Relaxed structures from a DFT study of one Ar atom in organosilicate glass (SiCOH) with one methyl group to each Si (modelled as Si22C22O33H66)

They can include metastable forms, forms that only their symmetry keeps from distorting, and reference structures, such as a clean host or a free molecule. Many lattices were held, and may come from another functional. Learned potentials proposed many of the starting structures, and made any amorphous part.

A cell of the film (22 C, 66 H, 33 O and 22 Si atoms), relaxed in r2SCAN+rVV10:
143
Lattice="11.0894 -0.0019 -0.0105 -0.0254 12.0279 0.3979 -0.02 0.3939 12.4046" pbc="T T T"
Si 4.718 3.515 0.131
H 0.956 1.769 0.246
C 5.82 2.041 0.179
O 1.332 7.109 0.309
C 0.779 2.842 0.371
O 5.553 4.837 0.603
H 10.825 2.967 0.66
O 6.164 7.356 0.973
Si 6.363 8.984 1.099
H 6.185 1.861 1.195
O 3.473 3.317 1.16
O 3.684 6.584 1.269
Si 5.231 6.147 1.52
H 3.981 9.47 1.456
Si 1.932 3.498 1.644
Si 2.105 6.586 1.649
H 8.923 2.496 1.885
H 9.383 4.208 1.86
H 10.071 7.125 1.91
O 7.75 9.243 1.931
O 1.63 5.067 1.98
C 4.904 9.699 2.001
H 4.984 10.787 2.091
H 10.596 12.045 2.111
H 7.706 3.743 2.174
H 8.535 6.305 2.212
H 0.856 10.912 2.208
C 8.75 3.469 2.359
H 0.959 0.421 2.698
C 9.294 6.952 2.659
C 0.273 11.635 2.789
H 2.02 8.726 2.85
H 7.45 12.041 2.872
O 1.764 2.684 3.04
H 4.809 9.286 3.013
C 1.795 7.682 3.093
Si 8.545 8.549 3.169
C 5.484 5.774 3.307
H 6.094 0.559 3.447
H 9.742 6.418 3.499
H 0.764 7.64 3.452
H 4.865 4.914 3.591
H 6.521 5.541 3.567
O 9.715 9.541 3.662
H 5.18 6.625 3.927
H 2.452 7.397 3.923
C 6.973 11.973 3.857
H 6.669 10.931 3.996
Si 9.103 3.367 4.167
Si 10.559 10.809 4.214
O 10.699 3.281 4.445
O 7.46 8.332 4.372
Si 1.177 2.902 4.547
Si 8.144 0.48 4.797
O 8.339 2.086 4.786
O 8.527 4.681 4.93
H 2.085 5.17 4.87
H 4.394 1.47 5.02
O 9.575 11.817 5.019
H 3.814 11.88 4.97
O 1.336 1.484 5.325
O 0.581 10.254 5.271
C 4.006 0.527 5.42
C 2.139 4.221 5.413
H 3.195 3.935 5.482
H 10.354 7.345 5.58
H 0.081 5.785 5.749
Si 7.335 8.171 5.985
H 4.896 8.054 6.14
C 10.41 6.431 6.181
H 5.462 9.738 6.209
Si 2.43 0.81 6.328
Si 8.791 5.547 6.279
H 1.781 4.378 6.436
O 7.564 6.616 6.413
H 1.745 7.876 6.355
C 5.671 8.715 6.54
H 4.762 12.124 6.451
O 8.52 9.077 6.636
O 7.48 12.106 6.633
Si 0.938 10.14 6.854
C 1.934 8.615 7.138
H 3.003 8.845 7.14
H 10.752 6.71 7.182
O 1.792 11.448 7.305
O 2.7 1.807 7.589
O 8.753 4.539 7.553
H 5.598 8.69 7.633
O 10.665 10.123 7.735
H 3.247 6.106 7.916
H 4.604 4.98 8.039
Si 9.191 9.547 8.029
O 8.995 1.202 8.111
H 1.675 8.161 8.099
Si 7.771 12.172 8.229
H 5.843 1.543 8.3
C 3.976 5.672 8.609
C 6.25 0.613 8.714
O 8.27 10.691 8.713
O 0.373 1.808 8.794
Si 1.952 2.089 9.011
H 4.616 6.481 8.975
O 9.25 8.292 9.035
H 5.455 11.867 9.011
Si 8.869 4.62 9.177
Si 9.939 1.728 9.326
O 2.14 3.657 9.393
O 9.935 5.796 9.548
H 6.835 5.924 9.577
O 9.445 3.217 9.747
H 6.5 4.193 9.654
H 3.312 8.658 9.69
H 6.428 0.766 9.783
C 7.228 4.964 9.927
Si 3.104 4.819 9.989
Si 9.962 7.317 10.118
C 2.681 0.97 10.284
O 0.433 7.77 10.252
H 3.76 1.138 10.359
H 2.496 11.958 10.377
C 9.819 0.602 10.783
O 2.193 5.869 10.837
C 3.104 8.59 10.762
H 10.114 11.616 10.917
O 4.148 4.117 11.022
H 7.279 5.002 11.02
Si 1.744 7.405 11.138
H 2.848 9.594 11.119
H 8.791 0.537 11.157
H 5.614 10.083 11.248
H 2.246 1.109 11.278
H 4.02 8.275 11.273
H 7.351 9.737 11.25
H 10.447 0.956 11.606
H 8.019 7.268 11.629
C 9.099 7.408 11.729
H 0.89 3.726 11.806
C 6.532 10.159 11.84
H 6.67 2.575 11.932
H 6.743 11.226 11.979
H 9.27 8.364 12.232
H 5.264 1.537 12.255
H 9.475 6.616 12.384

A cell of the film with one added Ar (1 Ar, 22 C, 66 H, 33 O and 22 Si atoms), relaxed in r2SCAN+rVV10:
144
Lattice="11.0894 -0.0019 -0.0105 -0.0254 12.0279 0.3979 -0.02 0.3939 12.4046" pbc="T T T"
C 5.88 2.09 0.104
H 1.041 1.699 0.331
C 0.856 2.772 0.443
O 1.289 7.059 0.362
O 5.584 4.882 0.573
H 10.907 2.892 0.751
O 6.151 7.397 1.004
H 6.261 1.893 1.11
Si 6.348 9.024 1.131
O 3.554 3.319 1.175
O 3.68 6.585 1.264
Si 5.232 6.166 1.518
H 3.973 9.521 1.498
Si 2.019 3.462 1.687
Si 2.108 6.554 1.681
H 8.917 2.492 1.831
H 9.371 4.205 1.794
H 10.059 7.145 1.85
O 7.748 9.277 1.946
O 1.68 5.024 2.023
C 4.897 9.735 2.047
H 7.704 3.736 2.152
H 8.531 6.314 2.179
H 4.983 10.822 2.152
H 0.843 10.938 2.225
H 10.58 12.068 2.158
C 8.754 3.464 2.31
C 9.297 6.963 2.613
H 0.949 0.429 2.745
C 0.261 11.648 2.824
H 1.996 8.695 2.876
H 7.47 12.07 2.879
O 1.906 2.654 3.093
C 1.801 7.647 3.127
H 4.799 9.307 3.052
Si 8.55 8.549 3.159
C 5.476 5.753 3.297
H 9.763 6.425 3.441
H 6.12 0.611 3.451
H 0.777 7.583 3.501
H 4.858 4.885 3.557
H 6.512 5.517 3.558
O 9.727 9.524 3.672
H 5.166 6.588 3.936
H 2.477 7.382 3.949
C 6.989 12.01 3.863
H 6.667 10.973 4.002
Si 9.159 3.372 4.107
Si 10.561 10.792 4.239
O 10.761 3.294 4.335
O 7.468 8.301 4.36
Si 1.223 2.9 4.557
Si 8.165 0.496 4.806
O 8.427 2.091 4.762
H 4.278 1.374 4.854
O 8.602 4.692 4.873
H 2.113 5.166 4.906
H 3.743 11.729 5.022
O 9.569 11.772 5.066
O 0.593 10.236 5.286
C 3.958 0.47 5.382
O 1.312 1.49 5.36
C 2.142 4.222 5.459
H 3.192 3.936 5.577
H 10.373 7.396 5.552
H 0.142 5.855 5.694
Si 7.343 8.133 5.972
C 10.454 6.473 6.137
H 4.899 7.969 6.13
Si 8.862 5.544 6.232
H 5.44 9.662 6.207
Si 2.418 0.795 6.338
Ar 5.881 3.427 6.291
O 7.61 6.582 6.398
H 1.788 7.88 6.384
H 4.767 12.169 6.407
H 1.739 4.386 6.464
C 5.667 8.64 6.53
O 8.501 9.07 6.627
O 7.467 12.172 6.64
Si 0.934 10.13 6.873
H 10.788 6.744 7.143
C 1.945 8.619 7.175
H 3.011 8.861 7.207
O 1.765 11.448 7.335
O 8.87 4.513 7.489
O 2.73 1.792 7.591
H 5.599 8.608 7.623
O 10.653 10.098 7.736
H 3.177 6.179 7.95
Si 9.17 9.542 8.019
O 9.012 1.2 8.124
H 4.584 5.115 8.065
H 1.667 8.157 8.126
Si 7.772 12.19 8.236
H 5.846 1.55 8.388
C 3.92 5.765 8.64
O 8.258 10.697 8.691
C 6.263 0.607 8.753
O 0.4 1.801 8.794
Si 1.979 2.089 9.009
H 4.517 6.594 9.031
O 9.21 8.292 9.032
H 5.471 11.862 9.027
Si 8.894 4.604 9.117
Si 9.967 1.728 9.33
H 6.801 5.852 9.349
O 2.158 3.663 9.376
H 6.518 4.114 9.479
O 9.915 5.802 9.532
O 9.473 3.223 9.735
H 3.226 8.691 9.749
H 6.456 0.711 9.825
C 7.202 4.92 9.763
Si 3.073 4.851 9.994
Si 9.898 7.313 10.125
C 2.71 0.987 10.295
H 3.793 1.136 10.346
O 0.356 7.784 10.324
H 2.501 11.97 10.415
C 9.851 0.617 10.799
O 2.118 5.861 10.844
C 3.025 8.597 10.82
H 7.188 5.003 10.854
H 10.161 11.633 10.945
O 4.135 4.17 11.023
H 8.822 0.544 11.168
Si 1.677 7.393 11.183
H 2.753 9.589 11.197
H 2.294 1.158 11.291
H 3.948 8.288 11.32
H 7.306 9.778 11.269
H 5.569 10.129 11.293
H 7.886 7.242 11.529
H 10.472 0.989 11.62
C 8.959 7.37 11.695
H 6.718 2.642 11.846
H 0.943 3.646 11.87
C 6.497 10.201 11.871
H 6.713 11.267 12.01
H 5.324 1.59 12.172
H 9.105 8.315 12.226
H 9.289 6.563 12.354
Si 4.74 3.944 12.512

A cell of the film with one added Ar (1 Ar, 22 C, 66 H, 33 O and 22 Si atoms), relaxed in r2SCAN+rVV10:
144
Lattice="11.0894 -0.0019 -0.0105 -0.0254 12.0279 0.3979 -0.02 0.3939 12.4046" pbc="T T T"
H 1.135 1.707 0.242
C 5.853 2.041 0.243
Si 4.739 3.503 0.178
O 1.34 7.056 0.289
C 0.847 2.743 0.453
O 5.576 4.841 0.599
H 10.905 2.728 0.803
O 6.147 7.369 0.944
Si 6.335 9 1.035
O 3.523 3.324 1.243
H 6.241 1.894 1.255
O 3.683 6.554 1.275
H 3.945 9.493 1.353
Si 5.24 6.152 1.512
Si 2.102 6.556 1.642
Si 1.974 3.47 1.712
H 8.934 2.56 1.79
H 9.492 4.246 1.785
H 10.054 7.192 1.879
O 7.705 9.287 1.886
C 4.864 9.732 1.902
O 1.624 5.04 1.992
H 4.944 10.822 1.971
H 7.785 3.871 2.064
H 10.775 12.06 2.084
H 8.52 6.369 2.175
C 8.81 3.54 2.267
H 1.068 10.995 2.357
C 9.273 7.02 2.624
H 0.998 0.51 2.822
H 1.978 8.72 2.794
H 4.759 9.342 2.922
C 0.386 11.693 2.853
H 7.403 12.009 2.863
O 1.834 2.699 3.135
C 1.78 7.677 3.064
Si 8.526 8.622 3.122
C 5.52 5.804 3.299
H 0.755 7.62 3.437
H 6.07 0.562 3.451
H 6.561 5.579 3.548
H 9.719 6.49 3.467
H 4.91 4.946 3.607
O 9.705 9.632 3.558
H 5.221 6.664 3.91
H 2.454 7.426 3.892
C 6.947 11.971 3.859
H 6.642 10.935 4.034
Si 9.113 3.414 4.082
Si 10.567 10.845 4.196
O 10.698 3.311 4.415
O 7.473 8.432 4.358
Si 1.167 2.926 4.607
O 8.326 2.131 4.666
Si 8.147 0.526 4.753
O 8.52 4.726 4.835
H 2.076 5.189 4.973
O 9.578 11.859 4.985
H 3.806 12.04 4.957
H 4.35 1.611 5.101
O 0.527 10.211 5.27
C 3.983 0.638 5.446
O 1.281 1.511 5.402
C 2.089 4.239 5.518
H 10.321 7.417 5.527
H 3.137 3.944 5.646
H 0.058 5.859 5.638
Si 7.334 8.223 5.964
C 10.388 6.485 6.098
H 4.888 8.141 6.069
Si 8.776 5.587 6.189
O 7.546 6.651 6.339
H 1.742 7.853 6.322
H 5.481 9.806 6.253
Si 2.398 0.813 6.367
H 4.75 12.215 6.449
H 1.675 4.402 6.519
C 5.668 8.761 6.523
O 7.518 12.213 6.619
O 8.516 9.095 6.664
Si 0.921 10.112 6.843
H 10.738 6.736 7.104
C 1.898 8.573 7.13
H 2.966 8.805 7.18
O 1.819 11.399 7.258
O 8.741 4.562 7.449
H 5.576 8.67 7.611
O 2.621 1.735 7.689
O 10.663 10.153 7.742
H 3.172 5.883 7.9
Si 9.18 9.607 8.046
O 9.063 1.247 8.128
H 4.496 4.72 8.056
H 1.605 8.096 8.069
Si 7.806 12.262 8.213
H 5.895 1.669 8.274
C 3.895 5.454 8.602
C 6.284 0.729 8.682
O 8.259 10.768 8.692
H 4.565 6.256 8.928
H 5.482 11.995 8.954
O 0.427 1.434 9.148
Si 8.947 4.629 9.063
O 9.231 8.409 9.116
Si 1.981 1.901 9.178
Si 9.947 1.727 9.41
O 9.907 5.895 9.39
O 9.75 3.325 9.574
O 2.06 3.479 9.562
H 6.801 5.69 9.608
H 3.395 8.397 9.632
H 6.663 3.933 9.655
H 6.442 0.861 9.757
C 7.319 4.772 9.909
Si 3.038 4.683 10.04
Si 9.958 7.348 10.098
O 0.442 7.754 10.242
C 2.947 0.866 10.359
H 3.995 1.182 10.359
H 2.886 11.844 10.445
C 3.16 8.434 10.7
O 2.125 5.773 10.832
C 9.357 0.894 10.948
H 7.429 4.798 10.999
H 2.938 9.475 10.956
O 4.128 4.066 11.08
Si 1.743 7.331 11.118
H 8.375 1.291 11.231
H 7.336 9.653 11.184
H 5.611 10.052 11.164
H 9.231 11.84 11.221
H 4.051 8.127 11.258
H 2.571 0.93 11.385
H 8.033 7.147 11.613
C 9.108 7.317 11.718
H 10.039 1.082 11.783
C 6.529 10.123 11.756
H 0.846 3.698 11.919
H 6.776 11.186 11.856
H 6.686 2.576 11.977
Ar 0.494 10.535 12.051
H 9.515 6.511 12.337
H 9.245 8.256 12.263
H 5.307 1.522 12.35

A cell of the film with one added Ar (1 Ar, 22 C, 66 H, 33 O and 22 Si atoms), relaxed in r2SCAN+rVV10:
144
Lattice="11.0894 -0.0019 -0.0105 -0.0254 12.0279 0.3979 -0.02 0.3939 12.4046" pbc="T T T"
Si 4.618 3.462 0.144
H 0.67 2.011 0.15
C 0.627 3.104 0.21
C 5.659 1.95 0.28
H 10.677 3.373 0.4
O 5.503 4.75 0.613
O 6.307 7.212 0.958
Si 6.524 8.842 1.003
O 3.312 3.376 1.111
H 4.148 9.517 1.111
H 5.965 1.773 1.315
O 3.769 6.643 1.252
Si 1.767 3.674 1.534
Si 5.274 6.087 1.513
Si 2.176 6.746 1.542
C 5.036 9.661 1.737
H 5.22 10.735 1.821
O 1.586 5.263 1.864
H 9.12 2.451 1.999
H 9.469 4.187 2.029
H 10.095 7.023 2.029
O 7.826 9.145 1.952
H 0.499 11.169 2.105
H 9.995 11.918 2.116
Ar 3.168 0.286 2.233
H 7.802 3.616 2.202
H 8.552 6.212 2.292
H 0.296 0.687 2.547
C 8.845 3.404 2.466
H 2.159 8.903 2.713
H 4.808 9.286 2.743
C 10.898 11.747 2.715
C 9.301 6.855 2.761
O 1.456 2.868 2.908
C 1.845 7.881 2.95
H 7.347 11.968 2.977
H 0.791 7.915 3.237
Si 8.55 8.46 3.236
C 5.492 5.713 3.303
H 5.962 0.478 3.507
H 4.829 4.886 3.582
H 6.513 5.43 3.575
H 9.732 6.319 3.608
H 2.419 7.562 3.829
O 9.711 9.443 3.772
H 5.224 6.58 3.916
C 6.844 11.9 3.949
H 6.547 10.855 4.084
Si 10.418 10.827 4.233
Si 9.065 3.293 4.293
O 7.425 8.28 4.409
Si 1.135 2.944 4.503
O 10.635 3.174 4.691
O 8.228 2.023 4.839
H 1.974 5.245 4.783
Si 8.002 0.424 4.895
O 8.466 4.607 5.036
O 1.526 1.504 5.148
O 9.412 11.714 5.144
H 3.193 4.045 5.24
O 0.579 10.419 5.194
H 4.61 1.314 5.274
C 2.125 4.288 5.293
H 4.009 11.719 5.262
H 10.316 7.257 5.594
C 4.105 0.427 5.671
H 0.023 5.703 5.884
Si 7.272 8.125 6.022
H 4.838 7.996 6.123
H 5.389 9.686 6.201
Si 2.441 0.846 6.323
C 10.349 6.384 6.254
H 1.637 7.936 6.28
H 1.874 4.406 6.352
Si 8.724 5.508 6.364
O 7.493 6.574 6.458
C 5.597 8.666 6.539
O 8.436 9.028 6.707
O 7.351 12.098 6.749
H 2.996 8.947 6.803
Si 0.902 10.218 6.779
H 4.722 12.04 6.849
C 1.943 8.716 6.984
H 10.674 6.722 7.242
O 1.68 11.546 7.306
O 2.603 1.904 7.552
H 5.499 8.643 7.63
O 8.67 4.546 7.671
O 10.635 10.087 7.653
H 3.378 6.062 7.873
H 4.63 4.818 7.977
H 1.839 8.316 7.995
Si 9.182 9.524 8.048
O 8.898 1.23 8.187
Si 7.717 12.146 8.33
H 5.758 1.428 8.499
C 4.081 5.569 8.555
O 0.278 1.924 8.761
O 8.303 10.683 8.76
C 6.218 0.513 8.89
H 4.802 6.317 8.898
Si 1.862 2.165 8.98
O 9.299 8.296 9.09
H 5.453 11.736 9.221
Si 8.856 4.664 9.285
Si 9.879 1.769 9.368
O 2.095 3.724 9.379
H 3.55 8.539 9.482
O 10.002 5.791 9.576
H 6.482 4.418 9.843
H 6.952 6.122 9.823
H 6.439 0.674 9.95
O 9.36 3.231 9.854
Si 3.159 4.805 9.954
C 7.28 5.117 10.112
Si 10.103 7.323 10.113
O 0.583 7.773 10.094
C 2.552 1.021 10.254
H 3.644 1.096 10.284
H 2.262 12.017 10.394
C 3.278 8.618 10.538
H 3.02 9.662 10.745
C 9.86 0.6 10.797
O 2.346 5.928 10.806
H 10.06 11.609 10.861
O 4.146 4.032 10.995
Si 1.902 7.482 10.998
H 4.158 8.36 11.138
H 5.966 9.831 11.072
H 7.377 5.1 11.202
H 7.679 9.42 11.211
H 8.876 0.581 11.278
H 2.171 1.233 11.258
H 10.591 0.878 11.561
H 0.87 3.907 11.635
C 6.845 9.906 11.722
C 9.434 7.41 11.816
H 7.093 10.97 11.808
H 8.361 7.205 11.86
H 6.547 2.466 12.081
H 5.108 1.455 12.33
H 9.62 8.379 12.289
H 9.941 6.647 12.415
O 1.487 7.692 12.565

A cell of the film with one added Ar (1 Ar, 22 C, 66 H, 33 O and 22 Si atoms), relaxed in r2SCAN+rVV10:
144
Lattice="11.0894 -0.0019 -0.0105 -0.0254 12.0279 0.3979 -0.02 0.3939 12.4046" pbc="T T T"
C 5.824 2.102 0.145
H 0.899 1.8 0.218
Si 4.725 3.58 0.158
C 0.766 2.882 0.307
O 1.244 7.11 0.266
H 10.806 3.065 0.533
O 5.554 4.858 0.752
O 6.113 7.415 0.874
Si 6.381 9.03 1.039
O 3.441 3.324 1.121
O 3.627 6.621 1.137
H 6.184 1.874 1.153
H 4.008 9.572 1.35
Si 5.17 6.253 1.503
Si 1.903 3.518 1.604
Si 2.063 6.609 1.586
H 9.065 2.488 1.865
H 9.535 4.199 1.908
O 1.618 5.088 1.95
H 10.056 7.076 1.895
O 7.756 9.22 1.909
C 4.926 9.796 1.906
H 5.027 10.884 1.965
H 7.845 3.738 2.146
H 10.65 12.037 2.133
H 8.523 6.268 2.239
H 0.874 10.862 2.214
C 8.88 3.449 2.359
H 1.025 0.357 2.724
C 9.289 6.926 2.658
H 2.045 8.744 2.806
C 0.314 11.595 2.806
H 4.802 9.419 2.928
H 7.419 11.978 2.887
O 1.723 2.697 2.992
C 1.787 7.705 3.036
Si 8.546 8.53 3.152
C 5.327 6.149 3.335
H 0.753 7.692 3.39
H 6.048 0.317 3.519
H 9.745 6.41 3.506
O 9.713 9.525 3.65
H 4.54 5.51 3.748
H 6.292 5.766 3.682
Ar 5.318 2.911 3.775
H 5.2 7.15 3.759
H 2.428 7.391 3.868
C 6.99 11.84 3.887
H 6.808 10.769 4.015
Si 9.154 3.303 4.176
Si 10.572 10.777 4.219
O 7.461 8.31 4.352
Si 1.229 2.855 4.537
O 10.728 3.155 4.541
O 8.32 2.037 4.736
Si 8.153 0.43 4.796
O 8.576 4.624 4.925
H 2.053 5.154 4.856
O 9.599 11.797 5.02
H 3.869 11.618 5.178
O 1.519 1.427 5.253
O 0.565 10.207 5.298
C 2.154 4.205 5.394
H 4.719 0.983 5.502
H 3.22 3.962 5.456
H 10.352 7.315 5.601
H 0.098 5.769 5.804
Si 7.286 8.102 5.954
H 5.305 9.537 6.021
C 4.019 12.179 6.108
C 10.407 6.407 6.213
H 4.859 7.821 6.151
Si 8.799 5.498 6.275
Si 2.435 0.719 6.396
H 1.795 4.342 6.42
O 7.554 6.551 6.367
H 1.794 7.9 6.367
C 5.587 8.577 6.462
O 7.51 12.093 6.649
O 8.41 9.042 6.656
H 4.529 11.526 6.822
Si 0.873 10.106 6.893
H 10.724 6.7 7.218
C 1.949 8.634 7.164
H 3.007 8.909 7.169
O 1.599 11.472 7.396
O 2.709 1.78 7.603
O 8.737 4.495 7.552
H 5.522 8.672 7.552
O 10.592 9.988 7.743
H 3.284 6.152 7.877
Si 9.1 9.481 8.047
O 9.104 1.136 8.093
H 4.698 5.104 8.056
H 1.708 8.153 8.115
Si 7.819 12.17 8.239
H 5.967 1.645 8.286
C 4.02 5.774 8.595
C 6.338 0.716 8.734
O 8.236 10.667 8.735
O 0.412 1.917 8.844
Si 2.003 2.133 9.03
H 4.606 6.625 8.955
O 9.113 8.221 9.053
H 5.508 12.003 9.076
Si 8.831 4.577 9.178
Si 9.979 1.717 9.336
O 2.262 3.699 9.368
H 6.802 5.901 9.549
O 9.902 5.747 9.557
H 6.46 4.171 9.651
H 3.216 8.786 9.691
H 6.541 0.908 9.793
O 9.373 3.165 9.759
C 7.189 4.943 9.912
Si 3.154 4.91 9.972
Si 9.888 7.273 10.12
O 0.345 7.78 10.213
C 2.716 1.025 10.321
H 3.806 1.129 10.338
H 2.459 12.011 10.47
C 9.901 0.56 10.771
O 2.17 5.937 10.763
C 2.982 8.699 10.755
H 10.266 11.604 10.888
H 7.241 4.997 11.005
H 8.872 0.419 11.119
O 4.199 4.284 11.05
Si 1.669 7.45 11.095
H 2.665 9.686 11.111
H 7.449 9.786 11.229
H 5.709 10.1 11.166
H 2.34 1.232 11.326
H 3.897 8.425 11.291
H 10.488 0.933 11.616
H 0.95 3.732 11.737
H 7.975 7.205 11.665
C 9.057 7.342 11.748
C 6.606 10.202 11.787
H 6.676 2.662 11.908
H 6.79 11.274 11.918
H 5.266 1.618 12.178
H 9.238 8.294 12.255
H 9.446 6.545 12.388

A cell of the film with one added Ar (1 Ar, 22 C, 66 H, 33 O and 22 Si atoms), relaxed in r2SCAN+rVV10:
144
Lattice="11.0894 -0.0019 -0.0105 -0.0254 12.0279 0.3979 -0.02 0.3939 12.4046" pbc="T T T"
C 5.869 2.102 0.096
H 1.006 1.716 0.327
C 0.824 2.789 0.439
O 1.284 7.08 0.353
O 5.569 4.892 0.571
H 10.879 2.911 0.759
O 6.146 7.407 1.004
H 6.229 1.892 1.108
O 3.532 3.324 1.147
Si 6.339 9.034 1.136
O 3.672 6.605 1.26
Si 5.222 6.178 1.515
H 3.961 9.509 1.523
Si 2.001 3.477 1.671
Si 2.1 6.571 1.672
H 10.587 0.056 1.761
H 8.878 2.501 1.828
H 9.323 4.216 1.785
H 10.057 7.161 1.851
O 7.74 9.288 1.948
O 1.671 5.039 2.007
C 4.889 9.736 2.061
H 7.665 3.739 2.17
H 8.531 6.326 2.175
H 4.964 10.824 2.161
H 0.824 10.953 2.217
C 8.718 3.473 2.311
C 9.294 6.976 2.612
H 0.935 0.441 2.74
C 0.245 11.661 2.821
H 1.98 8.708 2.876
H 7.455 12.079 2.886
O 1.898 2.668 3.078
C 1.792 7.658 3.123
H 4.806 9.312 3.069
Si 8.543 8.558 3.161
C 5.463 5.767 3.296
H 9.76 6.437 3.44
H 6.109 0.621 3.463
H 0.77 7.586 3.502
H 4.835 4.907 3.56
H 6.497 5.52 3.556
O 9.716 9.534 3.678
H 5.164 6.608 3.932
H 2.474 7.393 3.94
C 6.979 12.02 3.871
H 6.659 10.984 4.015
Si 9.146 3.384 4.104
Si 10.551 10.805 4.238
O 10.75 3.305 4.313
O 7.46 8.304 4.359
Si 1.213 2.916 4.541
Si 8.159 0.509 4.811
H 4.257 1.385 4.831
O 8.42 2.104 4.769
O 8.597 4.705 4.873
H 2.095 5.186 4.886
H 3.731 11.733 5.018
O 9.562 11.786 5.068
O 0.588 10.251 5.28
C 3.945 0.483 5.37
O 1.302 1.509 5.351
C 2.131 4.241 5.439
H 3.183 3.958 5.548
H 10.36 7.412 5.559
H 0.134 5.873 5.693
Si 7.332 8.142 5.971
C 10.445 6.487 6.14
H 4.887 7.98 6.128
Si 8.854 5.556 6.234
H 5.43 9.672 6.201
Si 2.408 0.813 6.33
Ar 5.838 3.459 6.256
H 1.736 4.404 6.447
O 7.601 6.592 6.402
H 1.79 7.902 6.382
H 4.758 12.193 6.396
C 5.656 8.65 6.527
O 8.488 9.083 6.625
O 7.463 12.184 6.647
Si 0.926 10.149 6.87
H 10.781 6.755 7.147
C 1.939 8.64 7.175
H 3.004 8.886 7.216
O 1.753 11.47 7.331
O 8.862 4.524 7.49
O 2.725 1.813 7.58
H 5.587 8.621 7.62
O 10.641 10.115 7.727
H 3.186 6.191 7.927
Si 9.161 9.553 8.016
O 9.023 1.203 8.124
H 4.595 5.132 8.063
H 1.656 8.175 8.124
Si 7.774 12.202 8.241
H 5.856 1.574 8.386
C 3.923 5.784 8.628
O 8.249 10.705 8.694
C 6.271 0.633 8.761
O 0.406 1.807 8.804
Si 1.984 2.113 9.004
H 4.514 6.618 9.018
O 9.209 8.3 9.024
H 5.476 11.89 9.049
Si 8.895 4.614 9.118
Si 9.97 1.736 9.332
O 2.152 3.689 9.362
H 6.801 5.858 9.351
H 6.522 4.12 9.495
O 9.918 5.813 9.529
O 9.476 3.232 9.732
H 3.225 8.721 9.747
H 6.47 0.751 9.831
C 7.206 4.93 9.77
Si 3.074 4.872 9.982
Si 9.901 7.325 10.119
C 2.738 1.029 10.292
H 3.817 1.208 10.343
O 0.36 7.797 10.309
H 2.56 12.007 10.417
C 9.851 0.628 10.802
O 2.128 5.884 10.84
C 3.022 8.624 10.817
H 7.196 5.021 10.861
O 4.138 4.184 11.004
H 10.179 11.649 10.952
H 8.819 0.539 11.159
Si 1.678 7.414 11.175
H 2.746 9.615 11.196
H 2.318 1.193 11.288
H 3.946 8.318 11.319
H 7.288 9.802 11.273
H 5.551 10.151 11.304
H 7.897 7.247 11.537
H 10.457 1.009 11.63
C 8.971 7.388 11.693
H 6.722 2.663 11.859
H 0.901 3.662 11.863
C 6.48 10.221 11.88
H 6.695 11.286 12.026
H 5.321 1.607 12.141
H 9.111 8.341 12.212
H 9.316 6.592 12.358
Si 4.729 3.956 12.499
